Relaxed structures from a DFT study of W at the coincidence interface of Mo(110) with Ti-terminated TiN(111)

They can include metastable forms and reference structures, such as a clean host or a free molecule. Learned potentials proposed many of the starting structures, and made any amorphous part.

A periodic cell (Mo83N39Ti52W), relaxed in r2SCAN with the first 40 atoms held:
175
Lattice="7.2762 2.5725 0 -1.819 12.8626 0 1.4082 1.3979 23.1221" pbc="T T T"
N 3.259 3.461 18.85
N 6.189 3.461 18.849
N 0.016 13.747 18.849
N 1.681 6.017 18.855
N 4.643 6.024 18.851
N 7.595 6.029 18.851
N 3.031 8.578 18.867
N 5.992 8.583 18.862
N 7.358 11.148 18.868
N 1.496 11.155 18.86
N 4.421 11.15 18.865
N 2.935 13.741 18.851
N 5.852 13.734 18.855
Ti 1.846 2.611 20.042
Ti 4.768 2.605 20.049
Ti 3.209 5.189 20.025
Ti 6.176 5.189 20.032
Ti 1.546 7.737 20.031
Ti 4.521 7.745 20.024
Ti 7.502 7.755 20.022
Ti 2.92 10.304 20.05
Ti 5.861 10.306 20.041
Ti -0.001 10.304 20.053
Ti 1.472 12.885 20.053
Ti 4.369 12.88 20.054
Ti 5.852 15.462 20.052
Mo 3.229 3.897 22.427
Mo 5.931 3.897 22.409
Mo 2.426 6.517 22.389
Mo 5.132 6.501 22.402
Mo 7.82 6.482 22.423
Mo 1.534 9.121 22.399
Mo 4.26 9.118 22.399
Mo 6.982 9.105 22.392
Mo 0.562 11.66 22.371
Mo 3.323 11.675 22.378
Mo 6.073 11.687 22.39
Mo -0.437 14.193 22.389
Mo 2.311 14.204 22.375
Mo 5.072 14.217 22.37
Mo 0.954 1.244 1.495
Mo 0.056 3.822 1.524
Mo 2.776 3.821 1.517
Mo 5.5 3.818 1.506
Mo 1.895 6.395 1.509
Mo 4.615 6.395 1.521
Mo 0.98 8.974 1.472
Mo 3.714 8.972 1.481
Mo 6.445 8.969 1.493
Mo 0.051 11.543 1.468
Mo 2.785 11.546 1.465
Mo 5.521 11.548 1.467
Mo 1.865 14.107 1.484
Mo 4.595 14.111 1.473
Mo 1.88 2.535 3.725
Mo 4.604 2.537 3.718
Mo 0.969 5.11 3.725
Mo 3.7 5.109 3.728
Mo 6.429 5.108 3.728
Mo 0.06 7.685 3.709
Mo 2.787 7.684 3.714
Mo 5.515 7.684 3.72
Mo -0.848 10.256 3.697
Mo 1.882 10.256 3.699
Mo 4.61 10.257 3.703
Mo 0.964 12.829 3.705
Mo 3.696 12.829 3.698
Mo 5.511 15.401 3.711
Mo 1.879 6.397 5.949
Mo 0.969 8.972 5.934
Mo 3.7 8.969 5.937
Mo 6.43 8.97 5.943
Mo 0.062 11.546 5.938
Mo 2.787 11.546 5.933
Mo 5.514 11.547 5.934
Mo 4.614 14.119 5.944
Mo 0.974 1.253 5.958
Mo 0.058 3.826 5.96
Mo 2.786 3.826 5.963
Mo 5.518 3.828 5.962
Mo 4.606 6.397 5.955
Mo 1.887 14.116 5.954
Mo 0.049 7.686 8.146
Mo -0.831 10.262 8.147
Mo 1.89 10.261 8.139
Mo 4.606 10.256 8.136
Mo 1.885 2.538 8.195
Mo 4.619 2.544 8.19
Mo 0.956 5.108 8.186
Mo 3.691 5.108 8.192
Mo 6.428 5.107 8.195
Mo 2.77 7.686 8.161
Mo 5.5 7.682 8.175
Mo 0.984 12.838 8.171
W 3.716 12.837 8.162
Mo 5.53 15.407 8.182
Mo 1.025 1.272 10.411
Mo 2.771 3.816 10.41
Mo 5.536 3.832 10.413
Mo 1.811 6.359 10.384
Mo 4.545 6.362 10.39
Mo 7.29 6.373 10.401
Mo 3.644 8.949 10.394
Mo 6.363 8.937 10.386
Mo 0.927 8.966 10.391
Mo 0.133 11.583 10.364
Mo 2.826 11.573 10.36
Mo 5.506 11.559 10.371
Mo 1.962 14.145 10.401
Mo 4.698 14.155 10.385
Ti 1.81 2.598 12.728
Ti 4.705 2.595 12.73
Ti 0.347 5.178 12.735
Ti 3.275 5.178 12.73
Ti 6.186 5.175 12.728
Ti 4.674 7.748 12.745
Ti 1.421 12.875 12.736
Ti 4.355 12.868 12.746
Ti 5.785 15.452 12.731
Ti 1.707 7.744 12.755
Ti 0.039 10.293 12.755
Ti 3.017 10.296 12.761
Ti 6.004 10.306 12.758
N 3.257 1.736 13.932
N 1.776 4.328 13.918
N 4.698 4.322 13.923
N 7.616 4.315 13.928
N 0.227 6.902 13.914
N 3.181 6.905 13.912
N 6.123 6.905 13.914
N 1.573 9.461 13.929
N 4.538 9.468 13.92
N 0.008 12.02 13.933
N 2.944 12.022 13.932
N 5.891 12.027 13.931
N 4.358 14.594 13.932
Ti 3.223 3.463 15.129
Ti 6.149 3.457 15.127
Ti 1.703 6.044 15.133
Ti 4.64 6.043 15.131
Ti 7.572 6.039 15.13
Ti 0.137 8.605 15.139
Ti 3.089 8.611 15.139
Ti 6.036 8.616 15.135
Ti 1.513 11.169 15.132
Ti 4.462 11.172 15.136
Ti -0.02 13.743 15.126
Ti 2.91 13.74 15.126
Ti 5.846 13.739 15.129
N 1.792 2.598 16.385
N 4.72 2.597 16.389
N 3.199 5.17 16.383
N 6.136 5.17 16.383
N 1.63 7.74 16.392
N 4.582 7.741 16.387
N 7.53 7.741 16.384
N 0.066 10.311 16.399
N 3.008 10.312 16.398
N 5.955 10.313 16.396
N 1.477 12.884 16.395
N 4.407 12.883 16.398
N 5.827 15.458 16.392
Ti 1.748 4.311 17.648
Ti 3.122 6.873 17.642
Ti 6.075 6.879 17.643
Ti 1.563 9.437 17.649
Ti 4.503 9.437 17.647
Ti 7.449 9.44 17.644
Ti 4.693 4.314 17.652
Ti 7.632 4.314 17.655
Ti 0.047 12.02 17.654
Ti 2.974 12.016 17.652
Ti 5.904 12.012 17.651
Ti 1.47 14.602 17.655
Ti 4.398 14.598 17.655

A periodic cell (Mo83N39Ti52W), relaxed in r2SCAN with the first 40 atoms held:
175
Lattice="7.2762 2.5725 0 -1.819 12.8626 0 1.4082 1.3979 23.1221" pbc="T T T"
N 3.259 3.461 18.85
N 6.189 3.461 18.849
N 0.016 13.747 18.849
N 1.681 6.017 18.855
N 4.643 6.024 18.851
N 7.595 6.029 18.851
N 3.031 8.578 18.867
N 5.992 8.583 18.862
N 7.358 11.148 18.868
N 1.496 11.155 18.86
N 4.421 11.15 18.865
N 2.935 13.741 18.851
N 5.852 13.734 18.855
Ti 1.846 2.611 20.042
Ti 4.768 2.605 20.049
Ti 3.209 5.189 20.025
Ti 6.176 5.189 20.032
Ti 1.546 7.737 20.031
Ti 4.521 7.745 20.024
Ti 7.502 7.755 20.022
Ti 2.92 10.304 20.05
Ti 5.861 10.306 20.041
Ti -0.001 10.304 20.053
Ti 1.472 12.885 20.053
Ti 4.369 12.88 20.054
Ti 5.852 15.462 20.052
Mo 3.229 3.897 22.427
Mo 5.931 3.897 22.409
Mo 2.426 6.517 22.389
Mo 5.132 6.501 22.402
Mo 7.82 6.482 22.423
Mo 1.534 9.121 22.399
Mo 4.26 9.118 22.399
Mo 6.982 9.105 22.392
Mo 0.562 11.66 22.371
Mo 3.323 11.675 22.378
Mo 6.073 11.687 22.39
Mo -0.437 14.193 22.389
Mo 2.311 14.204 22.375
Mo 5.072 14.217 22.37
Mo 0.953 1.243 1.495
Mo 0.056 3.822 1.524
Mo 2.775 3.821 1.518
Mo 5.5 3.818 1.505
Mo 1.894 6.395 1.508
Mo 4.614 6.395 1.521
Mo 0.98 8.975 1.472
Mo 3.714 8.972 1.48
Mo 6.445 8.969 1.493
Mo 0.05 11.543 1.467
Mo 2.785 11.547 1.465
Mo 5.52 11.548 1.467
Mo 1.864 14.107 1.484
Mo 4.595 14.111 1.474
Mo 1.879 2.535 3.724
Mo 4.604 2.537 3.717
Mo 0.968 5.11 3.725
Mo 3.699 5.109 3.728
Mo 6.429 5.107 3.729
Mo 0.06 7.684 3.708
Mo 2.786 7.684 3.714
Mo 5.514 7.684 3.72
Mo -0.849 10.255 3.697
Mo 1.881 10.256 3.699
Mo 4.609 10.257 3.704
Mo 0.964 12.828 3.704
Mo 3.696 12.829 3.699
Mo 5.51 15.4 3.712
Mo 1.878 6.397 5.95
Mo 0.968 8.971 5.933
Mo 3.7 8.97 5.938
Mo 6.428 8.97 5.944
Mo 0.06 11.545 5.938
Mo 2.785 11.547 5.935
Mo 5.514 11.546 5.932
Mo 4.612 14.117 5.944
Mo 0.974 1.252 5.96
Mo 0.056 3.825 5.96
Mo 2.786 3.827 5.962
Mo 5.517 3.826 5.963
Mo 4.605 6.397 5.955
Mo 1.885 14.117 5.95
Mo 0.046 7.686 8.146
Mo -0.833 10.263 8.149
Mo 1.887 10.257 8.138
Mo 4.605 10.258 8.137
Mo 1.884 2.54 8.194
Mo 4.616 2.54 8.191
Mo 0.954 5.109 8.185
Mo 3.691 5.106 8.192
Mo 6.425 5.107 8.195
Mo 2.769 7.684 8.161
Mo 5.498 7.683 8.176
W 0.985 12.838 8.173
Mo 3.716 12.836 8.159
Mo 5.529 15.408 8.182
Mo 1.025 1.27 10.41
Mo 2.77 3.817 10.41
Mo 5.536 3.83 10.413
Mo 1.81 6.358 10.384
Mo 4.543 6.362 10.39
Mo 7.288 6.374 10.401
Mo 6.361 8.937 10.386
Mo 0.926 8.963 10.391
Mo 3.64 8.95 10.393
Mo 0.132 11.58 10.368
Mo 2.819 11.576 10.355
Mo 5.504 11.556 10.374
Mo 1.959 14.147 10.402
Mo 4.695 14.153 10.384
Ti 1.81 2.599 12.729
Ti 4.706 2.594 12.73
Ti 0.348 5.177 12.735
Ti 3.276 5.178 12.73
Ti 6.187 5.174 12.728
Ti 4.676 7.748 12.744
Ti 1.421 12.873 12.737
Ti 4.357 12.868 12.745
Ti 5.785 15.452 12.732
Ti 1.708 7.744 12.755
Ti 0.04 10.292 12.757
Ti 3.019 10.296 12.758
Ti 6.005 10.305 12.76
N 3.257 1.736 13.931
N 1.777 4.328 13.919
N 4.698 4.322 13.923
N 7.616 4.315 13.928
N 0.228 6.901 13.915
N 3.182 6.905 13.912
N 6.123 6.904 13.914
N 1.574 9.462 13.928
N 4.539 9.468 13.92
N 0.009 12.019 13.933
N 2.945 12.022 13.931
N 5.892 12.027 13.932
N 4.358 14.594 13.933
Ti 3.223 3.462 15.129
Ti 6.149 3.458 15.127
Ti 1.703 6.044 15.133
Ti 4.64 6.042 15.131
Ti 7.572 6.039 15.13
Ti 0.138 8.605 15.14
Ti 3.09 8.611 15.138
Ti 6.037 8.616 15.136
Ti 1.514 11.169 15.132
Ti 4.462 11.172 15.136
Ti -0.019 13.743 15.126
Ti 2.911 13.739 15.127
Ti 5.847 13.739 15.129
N 1.792 2.598 16.385
N 4.72 2.596 16.389
N 3.199 5.17 16.383
N 6.137 5.17 16.383
N 1.631 7.74 16.391
N 4.582 7.741 16.387
N 7.531 7.741 16.384
N 0.066 10.311 16.399
N 3.008 10.312 16.398
N 5.956 10.312 16.396
N 1.477 12.884 16.395
N 4.407 12.883 16.398
N 5.827 15.458 16.392
Ti 1.748 4.311 17.648
Ti 3.122 6.874 17.642
Ti 6.075 6.879 17.643
Ti 1.563 9.437 17.649
Ti 4.503 9.437 17.647
Ti 7.449 9.44 17.644
Ti 4.693 4.313 17.651
Ti 7.632 4.314 17.655
Ti 0.048 12.02 17.654
Ti 2.974 12.016 17.652
Ti 5.904 12.012 17.651
Ti 1.47 14.602 17.655
Ti 4.398 14.598 17.655

A periodic cell (Mo83N39Ti52W), relaxed in r2SCAN with the first 40 atoms held:
175
Lattice="7.2762 2.5725 0 -1.819 12.8626 0 1.4082 1.3979 23.1221" pbc="T T T"
N 3.259 3.461 18.85
N 6.189 3.461 18.849
N 0.016 13.747 18.849
N 1.681 6.017 18.855
N 4.643 6.024 18.851
N 7.595 6.029 18.851
N 3.031 8.578 18.867
N 5.992 8.583 18.862
N 7.358 11.148 18.868
N 1.496 11.155 18.86
N 4.421 11.15 18.865
N 2.935 13.741 18.851
N 5.852 13.734 18.855
Ti 1.846 2.611 20.042
Ti 4.768 2.605 20.049
Ti 3.209 5.189 20.025
Ti 6.176 5.189 20.032
Ti 1.546 7.737 20.031
Ti 4.521 7.745 20.024
Ti 7.502 7.755 20.022
Ti 2.92 10.304 20.05
Ti 5.861 10.306 20.041
Ti -0.001 10.304 20.053
Ti 1.472 12.885 20.053
Ti 4.369 12.88 20.054
Ti 5.852 15.462 20.052
Mo 3.229 3.897 22.427
Mo 5.931 3.897 22.409
Mo 2.426 6.517 22.389
Mo 5.132 6.501 22.402
Mo 7.82 6.482 22.423
Mo 1.534 9.121 22.399
Mo 4.26 9.118 22.399
Mo 6.982 9.105 22.392
Mo 0.562 11.66 22.371
Mo 3.323 11.675 22.378
Mo 6.073 11.687 22.39
Mo -0.437 14.193 22.389
Mo 2.311 14.204 22.375
Mo 5.072 14.217 22.37
Mo 0.954 1.243 1.495
Mo 0.056 3.822 1.524
Mo 2.776 3.821 1.518
Mo 5.501 3.818 1.506
Mo 1.895 6.395 1.508
Mo 4.615 6.395 1.521
Mo 0.98 8.974 1.472
Mo 3.714 8.972 1.48
Mo 6.445 8.969 1.493
Mo 0.051 11.543 1.467
Mo 2.785 11.547 1.466
Mo 5.521 11.548 1.467
Mo 1.865 14.107 1.484
Mo 4.595 14.111 1.474
Mo 1.879 2.535 3.724
Mo 4.604 2.536 3.719
Mo 0.969 5.11 3.725
Mo 3.7 5.108 3.728
Mo 6.429 5.107 3.728
Mo 0.061 7.684 3.708
Mo 2.787 7.684 3.715
Mo 5.514 7.684 3.719
Mo -0.848 10.256 3.696
Mo 1.882 10.256 3.699
Mo 4.61 10.256 3.702
Mo 0.965 12.829 3.704
Mo 3.696 12.829 3.699
Mo 5.511 15.4 3.712
Mo 1.88 6.397 5.949
Mo 0.968 8.973 5.936
Mo 3.7 8.97 5.938
Mo 6.429 8.968 5.943
Mo 0.062 11.547 5.938
Mo 2.787 11.547 5.933
Mo 5.515 11.545 5.931
Mo 4.614 14.116 5.947
Mo 0.974 1.255 5.958
Mo 0.057 3.825 5.96
Mo 2.787 3.826 5.963
Mo 5.518 3.825 5.963
Mo 4.606 6.397 5.955
Mo 1.886 14.116 5.952
Mo 0.049 7.683 8.145
Mo 1.89 10.26 8.138
Mo 4.607 10.259 8.137
Mo 1.887 2.537 8.195
Mo 4.618 2.542 8.191
Mo 0.957 5.106 8.185
Mo 3.691 5.106 8.192
Mo 6.427 5.108 8.195
Mo 2.772 7.685 8.161
Mo 5.499 7.683 8.175
W -0.833 10.261 8.151
Mo 0.983 12.837 8.171
Mo 3.713 12.837 8.161
Mo 5.531 15.41 8.181
Mo 1.024 1.273 10.411
Mo 2.772 3.815 10.41
Mo 5.536 3.831 10.413
Mo 1.811 6.358 10.384
Mo 4.544 6.362 10.39
Mo 7.29 6.373 10.401
Mo 6.364 8.935 10.387
Mo 0.926 8.968 10.389
Mo 3.641 8.95 10.393
Mo 0.136 11.585 10.366
Mo 2.825 11.575 10.357
Mo 5.51 11.556 10.374
Mo 1.961 14.146 10.402
Mo 4.699 14.153 10.383
Ti 1.81 2.598 12.729
Ti 4.706 2.594 12.729
Ti 0.347 5.178 12.735
Ti 3.275 5.178 12.73
Ti 6.186 5.175 12.729
Ti 4.675 7.748 12.745
Ti 1.421 12.874 12.736
Ti 4.356 12.87 12.746
Ti 5.785 15.452 12.732
Ti 1.707 7.744 12.754
Ti 0.038 10.292 12.756
Ti 3.018 10.297 12.759
Ti 6.003 10.305 12.761
N 3.257 1.736 13.931
N 1.777 4.328 13.919
N 4.698 4.322 13.923
N 7.616 4.315 13.928
N 0.227 6.902 13.914
N 3.181 6.905 13.912
N 6.123 6.905 13.914
N 1.573 9.462 13.928
N 4.538 9.468 13.921
N 0.009 12.02 13.932
N 2.944 12.022 13.932
N 5.891 12.027 13.931
N 4.358 14.594 13.933
Ti 3.223 3.463 15.129
Ti 6.149 3.458 15.128
Ti 1.703 6.044 15.133
Ti 4.64 6.043 15.131
Ti 7.572 6.039 15.13
Ti 0.138 8.605 15.139
Ti 3.089 8.611 15.138
Ti 6.037 8.616 15.136
Ti 1.513 11.169 15.132
Ti 4.462 11.173 15.136
Ti -0.02 13.743 15.127
Ti 2.91 13.74 15.127
Ti 5.847 13.739 15.129
N 1.792 2.598 16.385
N 4.72 2.597 16.389
N 3.199 5.17 16.383
N 6.137 5.17 16.383
N 1.63 7.74 16.392
N 4.582 7.741 16.387
N 7.531 7.741 16.384
N 0.066 10.311 16.399
N 3.008 10.312 16.398
N 5.955 10.313 16.396
N 1.477 12.884 16.395
N 4.407 12.883 16.398
N 5.827 15.458 16.392
Ti 1.748 4.311 17.648
Ti 3.122 6.873 17.642
Ti 6.075 6.879 17.644
Ti 1.563 9.437 17.649
Ti 4.503 9.437 17.647
Ti 7.449 9.44 17.644
Ti 4.693 4.313 17.652
Ti 7.632 4.314 17.655
Ti 0.047 12.02 17.654
Ti 2.974 12.016 17.652
Ti 5.904 12.012 17.651
Ti 1.47 14.602 17.655
Ti 4.398 14.598 17.655

A periodic cell (Mo83N39Ti52W), relaxed in r2SCAN with the first 40 atoms held:
175
Lattice="7.2762 2.5725 0 -1.819 12.8626 0 1.4082 1.3979 23.1221" pbc="T T T"
N 3.259 3.461 18.85
N 6.189 3.461 18.849
N 0.016 13.747 18.849
N 1.681 6.017 18.855
N 4.643 6.024 18.851
N 7.595 6.029 18.851
N 3.031 8.578 18.867
N 5.992 8.583 18.862
N 7.358 11.148 18.868
N 1.496 11.155 18.86
N 4.421 11.15 18.865
N 2.935 13.741 18.851
N 5.852 13.734 18.855
Ti 1.846 2.611 20.042
Ti 4.768 2.605 20.049
Ti 3.209 5.189 20.025
Ti 6.176 5.189 20.032
Ti 1.546 7.737 20.031
Ti 4.521 7.745 20.024
Ti 7.502 7.755 20.022
Ti 2.92 10.304 20.05
Ti 5.861 10.306 20.041
Ti -0.001 10.304 20.053
Ti 1.472 12.885 20.053
Ti 4.369 12.88 20.054
Ti 5.852 15.462 20.052
Mo 3.229 3.897 22.427
Mo 5.931 3.897 22.409
Mo 2.426 6.517 22.389
Mo 5.132 6.501 22.402
Mo 7.82 6.482 22.423
Mo 1.534 9.121 22.399
Mo 4.26 9.118 22.399
Mo 6.982 9.105 22.392
Mo 0.562 11.66 22.371
Mo 3.323 11.675 22.378
Mo 6.073 11.687 22.39
Mo -0.437 14.193 22.389
Mo 2.311 14.204 22.375
Mo 5.072 14.217 22.37
Mo 0.953 1.244 1.495
Mo 0.055 3.822 1.524
Mo 2.775 3.821 1.517
Mo 5.5 3.818 1.506
Mo 1.894 6.395 1.509
Mo 4.614 6.395 1.521
Mo 0.979 8.975 1.472
Mo 3.713 8.972 1.481
Mo 6.445 8.969 1.493
Mo 0.05 11.543 1.467
Mo 2.784 11.546 1.465
Mo 5.52 11.548 1.467
Mo 1.864 14.107 1.484
Mo 4.594 14.111 1.474
Mo 1.879 2.536 3.723
Mo 4.602 2.536 3.718
Mo 0.968 5.11 3.724
Mo 3.699 5.108 3.728
Mo 6.428 5.107 3.728
Mo 0.059 7.684 3.708
Mo 2.786 7.684 3.714
Mo 5.513 7.684 3.72
Mo -0.85 10.256 3.697
Mo 1.88 10.256 3.7
Mo 4.609 10.256 3.703
Mo 0.963 12.828 3.705
Mo 3.695 12.828 3.699
Mo 5.51 15.4 3.711
Mo 1.878 6.397 5.949
Mo 0.968 8.972 5.934
Mo 3.698 8.97 5.938
Mo 6.427 8.97 5.944
Mo 0.059 11.546 5.94
Mo 2.785 11.546 5.934
Mo 5.513 11.545 5.932
Mo 4.611 14.116 5.944
Mo 0.973 1.254 5.957
Mo 0.056 3.827 5.959
Mo 2.785 3.826 5.963
Mo 5.517 3.825 5.964
Mo 4.603 6.397 5.955
Mo 1.884 14.116 5.951
Mo 0.045 7.684 8.146
Mo -0.836 10.259 8.149
Mo 1.886 10.259 8.138
Mo 4.602 10.258 8.137
Mo 1.882 2.536 8.195
Mo 4.615 2.541 8.191
Mo 0.954 5.108 8.185
Mo 3.688 5.106 8.192
Mo 6.424 5.109 8.194
Mo 2.768 7.685 8.162
Mo 5.496 7.684 8.175
Mo 0.985 12.837 8.17
Mo 3.715 12.837 8.161
W 5.53 15.408 8.183
Mo 1.021 1.273 10.411
Mo 2.77 3.816 10.41
Mo 5.536 3.828 10.412
Mo 1.81 6.358 10.384
Mo 4.542 6.363 10.39
Mo 7.287 6.375 10.402
Mo 3.639 8.95 10.393
Mo 6.361 8.937 10.386
Mo 0.924 8.965 10.391
Mo 0.127 11.583 10.363
Mo 2.819 11.573 10.357
Mo 5.504 11.553 10.374
Mo 1.957 14.145 10.402
Mo 4.693 14.15 10.387
Ti 1.81 2.598 12.729
Ti 4.705 2.594 12.73
Ti 0.348 5.177 12.735
Ti 3.276 5.177 12.729
Ti 6.186 5.175 12.729
Ti 4.676 7.748 12.744
Ti 1.423 12.874 12.736
Ti 4.358 12.867 12.746
Ti 5.786 15.451 12.732
Ti 1.709 7.744 12.755
Ti 0.041 10.292 12.754
Ti 3.021 10.296 12.759
Ti 6.006 10.306 12.76
N 3.257 1.736 13.932
N 1.777 4.328 13.918
N 4.698 4.321 13.924
N 7.616 4.314 13.928
N 0.228 6.902 13.914
N 3.182 6.905 13.912
N 6.124 6.904 13.914
N 1.575 9.462 13.928
N 4.54 9.468 13.921
N 0.01 12.02 13.932
N 2.945 12.022 13.932
N 5.893 12.027 13.931
N 4.359 14.594 13.933
Ti 3.224 3.462 15.129
Ti 6.15 3.457 15.127
Ti 1.703 6.044 15.133
Ti 4.64 6.043 15.131
Ti 7.572 6.039 15.13
Ti 0.139 8.605 15.139
Ti 3.09 8.611 15.138
Ti 6.037 8.615 15.136
Ti 1.514 11.169 15.133
Ti 4.463 11.172 15.137
Ti -0.019 13.743 15.127
Ti 2.911 13.739 15.127
Ti 5.848 13.739 15.129
N 1.793 2.598 16.385
N 4.72 2.596 16.389
N 3.199 5.169 16.383
N 6.137 5.17 16.383
N 1.631 7.74 16.392
N 4.582 7.741 16.387
N 7.531 7.741 16.384
N 0.067 10.311 16.399
N 3.009 10.312 16.398
N 5.956 10.312 16.396
N 1.477 12.884 16.395
N 4.407 12.883 16.398
N 5.827 15.457 16.392
Ti 1.748 4.311 17.648
Ti 3.122 6.874 17.642
Ti 6.075 6.879 17.643
Ti 1.563 9.437 17.649
Ti 4.503 9.437 17.647
Ti 7.449 9.44 17.644
Ti 4.693 4.314 17.651
Ti 7.632 4.314 17.655
Ti 0.048 12.02 17.654
Ti 2.974 12.016 17.652
Ti 5.904 12.012 17.651
Ti 1.47 14.602 17.656
Ti 4.398 14.598 17.655

A periodic cell (Mo83N39Ti52W), relaxed in r2SCAN with the first 40 atoms held:
175
Lattice="7.2762 2.5725 0 -1.819 12.8626 0 1.4082 1.3979 23.1221" pbc="T T T"
N 3.259 3.461 18.85
N 6.189 3.461 18.849
N 0.016 13.747 18.849
N 1.681 6.017 18.855
N 4.643 6.024 18.851
N 7.595 6.029 18.851
N 3.031 8.578 18.867
N 5.992 8.583 18.862
N 7.358 11.148 18.868
N 1.496 11.155 18.86
N 4.421 11.15 18.865
N 2.935 13.741 18.851
N 5.852 13.734 18.855
Ti 1.846 2.611 20.042
Ti 4.768 2.605 20.049
Ti 3.209 5.189 20.025
Ti 6.176 5.189 20.032
Ti 1.546 7.737 20.031
Ti 4.521 7.745 20.024
Ti 7.502 7.755 20.022
Ti 2.92 10.304 20.05
Ti 5.861 10.306 20.041
Ti -0.001 10.304 20.053
Ti 1.472 12.885 20.053
Ti 4.369 12.88 20.054
Ti 5.852 15.462 20.052
Mo 3.229 3.897 22.427
Mo 5.931 3.897 22.409
Mo 2.426 6.517 22.389
Mo 5.132 6.501 22.402
Mo 7.82 6.482 22.423
Mo 1.534 9.121 22.399
Mo 4.26 9.118 22.399
Mo 6.982 9.105 22.392
Mo 0.562 11.66 22.371
Mo 3.323 11.675 22.378
Mo 6.073 11.687 22.39
Mo -0.437 14.193 22.389
Mo 2.311 14.204 22.375
Mo 5.072 14.217 22.37
Mo 0.954 1.243 1.495
Mo 0.056 3.822 1.524
Mo 2.775 3.821 1.517
Mo 5.5 3.818 1.506
Mo 1.895 6.395 1.509
Mo 4.614 6.395 1.521
Mo 0.98 8.974 1.472
Mo 3.714 8.972 1.481
Mo 6.445 8.969 1.493
Mo 0.05 11.543 1.467
Mo 2.785 11.547 1.465
Mo 5.52 11.548 1.467
Mo 1.864 14.107 1.484
Mo 4.595 14.111 1.474
Mo 1.879 2.535 3.724
Mo 4.603 2.536 3.718
Mo 0.968 5.11 3.724
Mo 3.699 5.108 3.728
Mo 6.428 5.107 3.728
Mo 0.06 7.683 3.707
Mo 2.786 7.684 3.714
Mo 5.514 7.684 3.72
Mo -0.849 10.256 3.697
Mo 1.881 10.256 3.698
Mo 4.61 10.256 3.703
Mo 0.964 12.828 3.705
Mo 3.696 12.829 3.699
Mo 5.511 15.4 3.713
Mo 1.879 6.395 5.949
Mo 0.969 8.971 5.933
Mo 3.698 8.971 5.94
Mo 6.428 8.969 5.944
Mo 0.062 11.545 5.941
Mo 2.787 11.547 5.932
Mo 5.514 11.546 5.931
Mo 4.612 14.117 5.945
Mo 0.973 1.253 5.958
Mo 0.056 3.825 5.96
Mo 2.786 3.825 5.964
Mo 5.517 3.826 5.963
Mo 4.606 6.397 5.955
Mo 1.885 14.117 5.951
Mo 0.049 7.687 8.146
Mo -0.837 10.261 8.148
W 1.886 10.259 8.141
Mo 4.606 10.258 8.136
Mo 1.885 2.538 8.195
Mo 4.619 2.541 8.191
Mo 0.955 5.108 8.186
Mo 3.691 5.105 8.192
Mo 6.427 5.106 8.195
Mo 2.771 7.682 8.16
Mo 5.5 7.683 8.176
Mo 0.984 12.839 8.17
Mo 3.712 12.835 8.161
Mo 5.529 15.408 8.183
Mo 1.024 1.272 10.411
Mo 2.771 3.815 10.41
Mo 5.536 3.83 10.413
Mo 1.811 6.356 10.384
Mo 4.543 6.362 10.39
Mo 7.288 6.373 10.401
Mo 6.361 8.936 10.386
Mo 0.927 8.965 10.391
Mo 3.639 8.952 10.391
Mo 0.135 11.582 10.363
Mo 2.826 11.577 10.358
Mo 5.508 11.557 10.373
Mo 1.96 14.147 10.402
Mo 4.697 14.154 10.384
Ti 1.81 2.599 12.729
Ti 4.706 2.594 12.73
Ti 0.348 5.178 12.735
Ti 3.276 5.178 12.73
Ti 6.186 5.175 12.729
Ti 4.676 7.749 12.744
Ti 1.422 12.875 12.737
Ti 4.356 12.869 12.745
Ti 5.786 15.451 12.731
Ti 1.708 7.743 12.756
Ti 0.039 10.294 12.756
Ti 3.018 10.295 12.76
Ti 6.004 10.306 12.759
N 3.257 1.736 13.932
N 1.777 4.328 13.919
N 4.698 4.322 13.923
N 7.616 4.315 13.928
N 0.227 6.902 13.914
N 3.182 6.905 13.912
N 6.123 6.905 13.914
N 1.573 9.461 13.928
N 4.539 9.468 13.92
N 0.009 12.02 13.933
N 2.945 12.022 13.931
N 5.892 12.027 13.931
N 4.359 14.594 13.933
Ti 3.224 3.463 15.129
Ti 6.149 3.458 15.127
Ti 1.703 6.044 15.134
Ti 4.64 6.043 15.131
Ti 7.572 6.039 15.13
Ti 0.138 8.605 15.139
Ti 3.089 8.611 15.138
Ti 6.037 8.616 15.135
Ti 1.514 11.168 15.132
Ti 4.462 11.173 15.136
Ti -0.02 13.743 15.127
Ti 2.91 13.739 15.127
Ti 5.847 13.74 15.129
N 1.792 2.598 16.385
N 4.72 2.597 16.389
N 3.199 5.17 16.383
N 6.137 5.17 16.383
N 1.63 7.74 16.392
N 4.582 7.741 16.387
N 7.531 7.741 16.384
N 0.066 10.311 16.399
N 3.008 10.312 16.398
N 5.956 10.313 16.396
N 1.477 12.884 16.395
N 4.407 12.883 16.398
N 5.827 15.458 16.392
Ti 1.748 4.311 17.648
Ti 3.123 6.873 17.642
Ti 6.075 6.879 17.643
Ti 1.563 9.437 17.649
Ti 4.503 9.437 17.647
Ti 7.449 9.44 17.644
Ti 4.693 4.313 17.652
Ti 7.632 4.314 17.654
Ti 0.047 12.02 17.653
Ti 2.974 12.016 17.652
Ti 5.904 12.012 17.651
Ti 1.47 14.603 17.656
Ti 4.398 14.598 17.654
